Relaxed structures from a DFT study of Zn on C's site in C (Fd-3m)

They can include metastable forms and reference structures, such as a clean host or a free molecule. Learned potentials proposed many of the starting structures, and made any amorphous part.

A periodic cell (C255Zn, charge -2), relaxed in r2SCAN:
256
Lattice="-7.1201 7.1201 7.1201 7.1201 -7.1201 7.1201 7.1201 7.1201 -7.1201" pbc="T T T"
C 6.226 6.229 -6.227
C 7.114 5.344 -5.34
C 5.338 7.12 -5.338
C 6.228 4.45 -4.449
C 4.45 6.23 -4.448
C 3.56 3.56 -3.558
C 7.118 3.56 -3.561
C 5.339 5.34 -3.56
C 3.564 7.125 -3.558
C 2.672 2.672 -2.668
C 4.45 4.45 -2.67
C 8.006 4.451 -2.672
C 2.679 6.24 -2.671
C 6.228 6.23 -2.671
C 4.451 8.012 -2.67
C 3.56 1.781 -1.78
C 7.118 1.779 -1.78
C 1.792 3.567 -1.772
C 5.341 3.555 -1.785
C 8.9 3.556 -1.784
C 3.564 5.344 -1.779
C 7.119 5.336 -1.784
C 1.783 7.125 -1.779
C 5.34 7.12 -1.781
C 3.559 8.901 -1.781
C 10.649 1.75 -1.749
C 2.671 0.893 -0.888
C 6.228 0.891 -0.89
C 9.757 0.893 -0.858
C 0.92 2.667 -0.858
C 4.45 2.669 -0.89
C 8.006 2.667 -0.888
C 6.228 4.44 -0.9
C 2.676 4.454 -0.886
C 0.892 6.237 -0.886
C 4.452 6.229 -0.892
C 2.667 8.013 -0.892
C 3.558 0.005 -0.003
C 7.114 -0.001 0.004
C 10.672 -0.007 0.013
C 1.796 1.786 0.018
C 5.339 1.78 0
C 8.881 1.774 0.018
C 0.006 3.567 0.013
C 3.564 3.56 0.004
C 7.119 3.555 -0.003
C 1.783 5.344 0.005
C 5.344 5.323 -0.017
C -0.001 7.125 0.004
C 3.563 7.124 0.002
C 1.761 8.906 -0.017
C 2.665 -0.883 0.887
C 6.226 -0.887 0.889
C 9.785 -0.894 0.898
C 0.89 0.893 0.893
C 4.45 0.891 0.891
C 7.999 0.891 0.901
C 11.567 0.888 0.894
C -0.889 2.672 0.894
C 2.679 2.669 0.901
C 6.228 2.669 0.891
C 9.788 2.667 0.893
C 4.452 4.447 0.889
C 8.012 4.443 0.887
C 0.892 4.454 0.898
C -0.892 6.24 0.901
C 2.673 6.234 0.894
C 6.226 6.198 0.859
C 0.886 8.013 0.889
C 4.452 8.013 0.889
C 2.637 9.787 0.859
C 0.882 11.574 0.887
C 3.552 -1.767 1.773
C 7.115 -1.781 1.784
C 10.678 -1.784 1.785
C 1.775 0.005 1.78
C 5.338 0.001 1.781
C 8.895 -0.001 1.785
C -0.001 1.781 1.782
C 3.564 1.782 1.786
C 7.114 1.778 1.786
C 10.679 1.779 1.782
C -1.78 3.56 1.782
C 1.783 3.56 1.785
C 5.34 3.559 1.781
C 8.903 3.555 1.78
C -0.001 5.344 1.785
C 3.563 5.341 1.784
C 7.126 5.327 1.773
C -1.78 7.125 1.786
C 1.78 7.124 1.784
C 5.369 7.09 1.75
C -0.002 8.901 1.781
C 3.529 8.93 1.75
C -1.783 10.675 1.786
C 1.766 10.687 1.773
C 6.226 -2.668 2.674
C 9.792 -2.669 2.673
C 2.637 -2.638 2.673
C 0.879 -0.88 2.671
C 4.447 -0.887 2.669
C 8.01 -0.887 2.673
C -0.893 0.892 2.671
C 2.669 0.891 2.671
C 6.227 0.891 2.673
C 9.789 0.891 2.672
C -2.669 2.668 2.671
C 0.888 2.669 2.672
C 4.451 2.669 2.673
C 8.009 2.669 2.671
C -0.892 4.45 2.672
C 2.667 4.447 2.673
C 6.231 4.447 2.669
C -2.67 6.23 2.671
C 0.886 6.229 2.673
C 4.452 6.228 2.674
C -0.892 8.012 2.673
C 2.667 8.013 2.674
C -2.67 9.788 2.673
C 0.886 9.792 2.669
C 3.529 -3.53 3.53
C 7.149 -3.53 3.591
C 1.761 -1.763 3.555
C 5.339 -1.779 3.56
C 8.916 -1.763 3.566
C -0.006 0.005 3.559
C 3.559 0.001 3.559
C 7.119 0.001 3.562
C -1.781 1.78 3.56
C 1.779 1.78 3.56
C 5.339 1.78 3.56
C 8.899 1.78 3.56
C -3.556 3.555 3.559
C -0.006 3.555 3.562
C 3.559 3.559 3.562
C 7.119 3.559 3.559
C -1.781 5.34 3.56
C 1.761 5.323 3.566
C 5.339 5.339 3.561
C -3.56 7.12 3.559
C -0.002 7.12 3.562
C 3.529 7.09 3.591
C -1.781 8.9 3.56
C 1.778 8.9 3.561
C 4.452 -2.668 4.447
C 8.041 -2.638 4.448
C 2.667 -0.887 4.448
C 0.888 0.891 4.449
C 4.451 0.891 4.448
C 8.009 0.891 4.45
C -0.893 2.668 4.45
C 2.669 2.669 4.45
C 6.227 2.669 4.448
C 9.789 2.669 4.449
C -2.671 4.45 4.449
C 0.879 4.44 4.45
C 8.01 4.447 4.448
C -4.449 6.229 4.448
C -0.892 6.23 4.45
C 2.637 6.198 4.448
C 6.225 6.228 4.447
C -2.67 8.012 4.448
C -0.892 9.788 4.448
C 2.667 9.787 4.447
C 6.231 -0.887 4.452
C 4.447 4.447 4.452
C 0.886 8.008 4.452
C 6.372 -4.307 4.593
C 4.306 7.867 4.593
C 3.563 -1.781 5.337
C 7.126 -1.767 5.348
C 1.783 -0.001 5.336
C 5.34 0.001 5.34
C -0.001 1.779 5.339
C 3.564 1.778 5.335
C 7.114 1.782 5.335
C -1.783 3.56 5.339
C 1.775 3.555 5.341
C 5.338 3.559 5.34
C 8.895 3.56 5.336
C -3.562 5.344 5.336
C -0.006 5.336 5.341
C 3.552 5.327 5.348
C 7.115 5.341 5.337
C -1.783 7.125 5.335
C 1.766 7.113 5.348
C 7.149 -5.31 5.371
C 5.369 -3.53 5.371
C 5.309 7.09 5.371
C 6.226 -6.227 6.232
C 4.452 -4.454 6.232
C 2.673 -2.674 6.227
C 0.892 -0.894 6.223
C 4.452 -0.888 6.232
C -0.889 0.888 6.227
C 2.679 0.891 6.22
C 6.228 0.891 6.23
C -2.673 2.672 6.227
C 0.89 2.667 6.228
C 4.45 2.669 6.23
C 7.999 2.669 6.22
C 2.665 4.443 6.234
C 6.226 4.447 6.232
C -4.455 4.454 6.223
C -0.894 4.451 6.228
C -2.67 6.24 6.22
C 0.882 6.226 6.234
C 6.226 -2.639 6.262
C 4.451 6.198 6.262
C 7.115 -7.116 7.119
C 5.339 -5.34 7.121
C 3.563 -3.564 7.119
C 1.783 -1.784 7.116
C 5.344 -1.763 7.138
C 0.006 -0.007 7.108
C 3.564 -0.001 7.117
C -1.781 1.78 7.12
C 1.796 1.774 7.103
C 5.339 1.78 7.121
C -3.568 3.567 7.108
C -0.005 3.556 7.122
C 3.558 3.555 7.124
C 7.114 3.56 7.117
C -5.345 5.344 7.116
C 1.775 5.336 7.125
C 5.333 5.323 7.138
C -1.787 5.357 7.103
C 4.452 -2.669 8.013
C 2.676 -0.894 8.007
C 0.92 0.893 7.979
C 4.45 0.891 8.011
C -0.895 2.667 8.009
C 2.671 2.667 8.009
C 6.228 2.669 8.011
C 0.885 4.446 8.014
C 4.45 4.44 8.021
C -2.669 4.482 7.979
C 3.564 -1.784 8.9
C 1.792 -0.007 8.893
C 0.029 1.75 8.87
C 3.56 1.779 8.901
C -1.812 3.59 8.87
C 1.778 3.556 8.904
C -0.748 0.747 9.648
C -2.814 2.813 9.648
C 2.679 -2.68 9.791
C 0.92 -0.922 9.793
C 2.672 0.888 9.789
C 0.891 2.667 9.794
C 1.796 -1.798 10.675
C 0.029 -0.03 10.65
Zn -1.781 1.78 10.681
C 1.78 1.78 10.681
C 0.891 0.893 11.567
C 1.778 0.004 12.457
C 0.885 -0.886 13.347
